Relaxed structures from a DFT study of one impact of a neutral 15 eV He atom on bare W(100); incident along the normal, on a line that passes 1.45 Å from W at the top and 1.35 Å from W 1.5 Å below the top

They can include metastable forms, forms that only their symmetry keeps from distorting, and reference structures, such as a clean host or a free molecule. Many lattices were held, and may come from another functional. Learned potentials proposed many of the starting structures, and made any amorphous part.

A slab after an impact (1 He and 64 W atoms), relaxed in r2SCAN with the first 8 atoms held:
65
Lattice="0 8.9415 0 -8.9415 -4.4708 0 0 0 25.1" pbc="T T F"
W -4.471 -2.235 2
W -6.706 0 2
W -2.235 0 2
W -4.471 2.235 2
W 0 2.235 2
W -6.706 4.471 2
W -2.235 4.471 2
W 0 6.706 2
W -6.684 -2.234 3.376
W -4.473 -0.002 3.391
W -6.7 2.231 3.386
W -2.266 2.237 3.369
W -4.465 4.472 3.386
W -0.002 4.491 3.362
W -2.234 6.701 3.387
W -0.003 8.92 3.374
W -0.047 2.276 4.859
W -6.702 -0.001 5.04
W -2.24 -0.006 5.036
W -8.935 2.216 5.032
W -4.467 2.233 5.042
W -6.688 4.455 5.037
W -2.231 4.464 5.039
W -4.447 6.7 5.036
He -8.378 -2.782 6.482
W -6.571 -2.202 6.589
W -8.934 -0.01 6.589
W -4.452 0 6.589
W -6.689 2.223 6.588
W -2.227 2.227 6.589
W -4.455 4.452 6.59
W -2.234 6.691 6.593
W -0.037 8.804 6.584
W -6.7 0.001 8.216
W -2.236 -0.004 8.215
W -8.938 2.214 8.214
W -4.467 2.233 8.204
W -6.699 4.467 8.207
W -2.237 4.466 8.204
W -4.445 6.704 8.214
W -0.033 2.264 8.337
W -6.698 -2.223 9.775
W -8.938 -0.011 9.784
W -4.464 -0.017 9.768
W -6.703 2.244 9.764
W -2.244 2.248 9.782
W -8.937 4.442 9.77
W -4.465 4.451 9.769
W -2.229 6.714 9.774
W -8.931 -2.285 11.402
W -6.703 0.035 11.388
W -2.236 0.031 11.384
W -8.929 2.193 11.38
W -4.469 2.193 11.376
W -6.703 4.505 11.379
W -2.236 4.507 11.383
W -4.461 6.664 11.374
W -6.707 -1.963 12.873
W -8.937 -0.281 12.875
W -4.453 -0.284 12.872
W -6.702 2.514 12.868
W -2.255 2.505 12.872
W -8.934 4.193 12.868
W -4.46 4.192 12.869
W -2.245 6.978 12.87

A slab (64 W atoms), relaxed in PBEsol with the first 8 atoms held:
64
Lattice="0 8.9415 0 -8.9415 -4.4708 0 0 0 25.1" pbc="T T F"
W -4.471 -2.235 2
W -6.706 0 2
W -2.235 0 2
W -4.471 2.235 2
W 0 2.235 2
W -6.706 4.471 2
W -2.235 4.471 2
W 0 6.706 2
W -6.706 -2.235 3.382
W -4.471 0 3.382
W 0 0 3.382
W -6.706 2.235 3.383
W -2.235 2.235 3.382
W -4.471 4.471 3.382
W 0 4.471 3.382
W -2.236 6.706 3.382
W -4.471 -2.235 5.014
W -6.706 0 5.014
W -2.235 0 5.014
W -4.471 2.235 5.014
W 0 2.235 5.014
W -6.706 4.471 5.014
W -2.235 4.471 5.014
W 0 6.706 5.014
W -6.706 -2.235 6.556
W -4.471 0 6.556
W 0 0 6.556
W -6.706 2.235 6.556
W -2.235 2.235 6.556
W -4.471 4.471 6.555
W 0 4.471 6.556
W -2.235 6.706 6.555
W -4.471 -2.235 8.153
W -6.706 0 8.153
W -2.235 0 8.153
W -4.471 2.235 8.153
W 0 2.235 8.153
W -6.706 4.471 8.153
W -2.235 4.471 8.153
W 0 6.706 8.153
W -6.706 -2.235 9.694
W -4.471 0 9.694
W 0 0 9.694
W -6.706 2.235 9.694
W -2.235 2.235 9.694
W -4.471 4.471 9.694
W 0 4.471 9.694
W -2.235 6.706 9.694
W -4.471 -2.236 11.327
W -6.706 0 11.328
W -2.235 0 11.328
W -4.471 2.235 11.328
W 0 2.236 11.328
W -6.706 4.471 11.326
W -2.236 4.471 11.327
W 0 6.706 11.327
W -6.706 -2.237 12.708
W -4.47 -0.002 12.708
W -6.707 2.237 12.708
W -2.236 2.236 12.708
W -8.939 4.47 12.708
W -4.473 4.472 12.708
W 0 4.473 12.708
W -2.236 6.705 12.708

A slab after an impact (1 He and 64 W atoms), relaxed in PBEsol with the first 8 atoms held:
65
Lattice="0 8.9415 0 -8.9415 -4.4708 0 0 0 25.1" pbc="T T F"
W -4.471 -2.235 2
W -6.706 0 2
W -2.235 0 2
W -4.471 2.235 2
W 0 2.235 2
W -6.706 4.471 2
W -2.235 4.471 2
W 0 6.706 2
W -6.772 -2.175 3.29
W -4.396 4.408 3.277
W -4.471 0.014 3.394
W -0.02 0.004 3.389
W -6.706 2.225 3.393
W -2.231 2.23 3.395
W -0.003 4.478 3.398
W -2.217 6.706 3.389
He -5.562 5.55 4.482
W -8.939 -2.236 5.036
W -6.705 -0.007 5.037
W -2.223 0.017 5.043
W -4.474 2.247 5.037
W -2.241 4.476 5.036
W -0.015 6.692 5.044
W -4.357 -2.114 5.078
W -6.828 4.354 5.078
W -6.71 -2.233 6.59
W -4.468 0.026 6.597
W -0.018 -0.004 6.598
W -6.71 2.211 6.597
W -2.23 2.241 6.579
W -4.466 4.47 6.597
W -0.006 4.468 6.58
W -2.219 6.713 6.597
W -4.468 -2.233 8.188
W -6.705 -0.004 8.186
W -2.239 0.006 8.188
W -8.938 2.233 8.189
W -4.471 2.242 8.187
W -0.003 2.236 8.179
W -6.709 4.47 8.188
W -2.231 4.474 8.179
W -6.689 -2.231 9.734
W -4.488 -0.006 9.738
W -0.017 -0.003 9.739
W -6.688 2.244 9.739
W -2.218 2.246 9.736
W -4.488 4.468 9.735
W -0.015 4.464 9.736
W -2.217 6.713 9.739
W -8.893 -2.232 11.33
W -6.752 0 11.331
W -2.285 0.003 11.329
W -8.891 2.239 11.33
W -4.42 2.237 11.331
W -6.753 4.474 11.332
W -2.281 4.473 11.33
W -4.42 6.704 11.33
W -6.431 -2.244 12.797
W -4.741 0.007 12.8
W -0.273 0.013 12.799
W -6.43 2.22 12.801
W -1.968 2.231 12.795
W -4.74 4.476 12.795
W -0.267 4.49 12.795
W -1.964 6.707 12.8

A slab (64 W atoms), relaxed in RPBE with the first 8 atoms held:
64
Lattice="0 8.9415 0 -8.9415 -4.4708 0 0 0 25.1" pbc="T T F"
W -4.471 -2.235 2
W -6.706 0 2
W -2.235 0 2
W -4.471 2.235 2
W 0 2.235 2
W -6.706 4.471 2
W -2.235 4.471 2
W 0 6.706 2
W -6.706 -2.235 3.441
W -4.471 0 3.441
W 0 0 3.441
W -6.706 2.235 3.441
W -2.235 2.235 3.441
W -4.471 4.471 3.441
W 0 4.471 3.441
W -2.235 6.706 3.441
W -4.471 -2.235 5.116
W -6.706 0 5.116
W -2.235 0 5.116
W -4.471 2.235 5.116
W 0 2.235 5.116
W -6.706 4.471 5.116
W -2.235 4.471 5.116
W 0 6.706 5.116
W -6.706 -2.235 6.698
W -4.471 0 6.699
W 0 0 6.699
W -6.706 2.235 6.698
W -2.235 2.235 6.698
W -4.471 4.471 6.699
W 0 4.471 6.699
W -2.235 6.706 6.698
W -4.471 -2.235 8.334
W -6.706 0 8.334
W -2.235 0 8.334
W -4.471 2.235 8.333
W 0 2.235 8.334
W -6.706 4.471 8.334
W -2.235 4.471 8.334
W 0 6.706 8.334
W -6.706 -2.235 9.914
W -4.471 0 9.914
W 0 0 9.914
W -6.706 2.235 9.914
W -2.235 2.235 9.914
W -4.471 4.471 9.914
W 0 4.471 9.914
W -2.235 6.706 9.914
W -4.471 -2.235 11.586
W -6.706 0 11.585
W -2.236 0 11.586
W -4.471 2.235 11.585
W 0 2.235 11.585
W -6.706 4.471 11.586
W -2.235 4.471 11.585
W 0 6.706 11.585
W -6.707 -2.235 13.024
W -4.471 0.001 13.023
W -0.001 0 13.024
W -6.706 2.235 13.024
W -2.235 2.236 13.024
W -4.47 4.47 13.024
W -0.001 4.47 13.024
W -2.235 6.706 13.024

A slab after an impact (1 He and 64 W atoms), relaxed in RPBE with the first 8 atoms held:
65
Lattice="0 8.9415 0 -8.9415 -4.4708 0 0 0 25.1" pbc="T T F"
W -4.471 -2.235 2
W -6.706 0 2
W -2.235 0 2
W -4.471 2.235 2
W 0 2.235 2
W -6.706 4.471 2
W -2.235 4.471 2
W 0 6.706 2
W -6.707 -2.237 3.433
W -4.472 0.003 3.428
W -6.705 2.231 3.429
W -2.236 2.237 3.431
W -8.94 4.47 3.433
W -4.469 4.466 3.429
W -0.001 4.471 3.43
W -2.233 6.707 3.43
W -8.939 -2.235 5.103
W -4.472 -2.234 5.097
W -6.708 -0.001 5.105
W -2.231 -0.001 5.105
W -8.938 2.235 5.103
W -4.472 2.233 5.111
W -6.707 4.47 5.102
W -2.233 4.471 5.11
W -6.711 -2.239 6.674
W -8.94 -0.001 6.688
W -4.476 0 6.663
W 0 0.001 6.684
W -6.705 2.236 6.68
W -2.24 2.234 6.676
W -4.469 4.469 6.661
W -2.232 6.709 6.663
W -8.931 -2.235 8.316
W -6.706 -0.004 8.311
W -2.238 -0.004 8.315
W -4.465 2.235 8.3
W -6.704 4.478 8.306
W -2.233 4.469 8.314
W -4.473 6.699 8.276
W -0.013 6.708 8.306
W -6.72 -2.231 9.906
W -4.474 -0.011 9.875
W -0.006 0.003 9.906
W -6.72 2.235 9.896
W -2.22 2.229 9.881
W -4.466 4.469 9.862
W -0.008 4.468 9.933
W -2.21 6.707 9.882
He -4.38 6.653 11.008
W -4.458 2.24 11.425
W -8.924 2.232 11.475
W -0.075 2.244 11.515
W -6.653 -0.046 11.575
W -2.283 -0.047 11.624
W -6.638 4.536 11.561
W -2.274 4.516 11.617
W -4.556 -2.23 12.73
W -2.249 2.171 12.997
W -8.731 0.179 13.076
W -6.799 2.322 13.123
W -8.741 4.3 13.081
W -2.001 6.696 13.131
W -7.132 -2.239 13.186
W -4.574 0.388 13.16
W -4.504 4.092 13.153
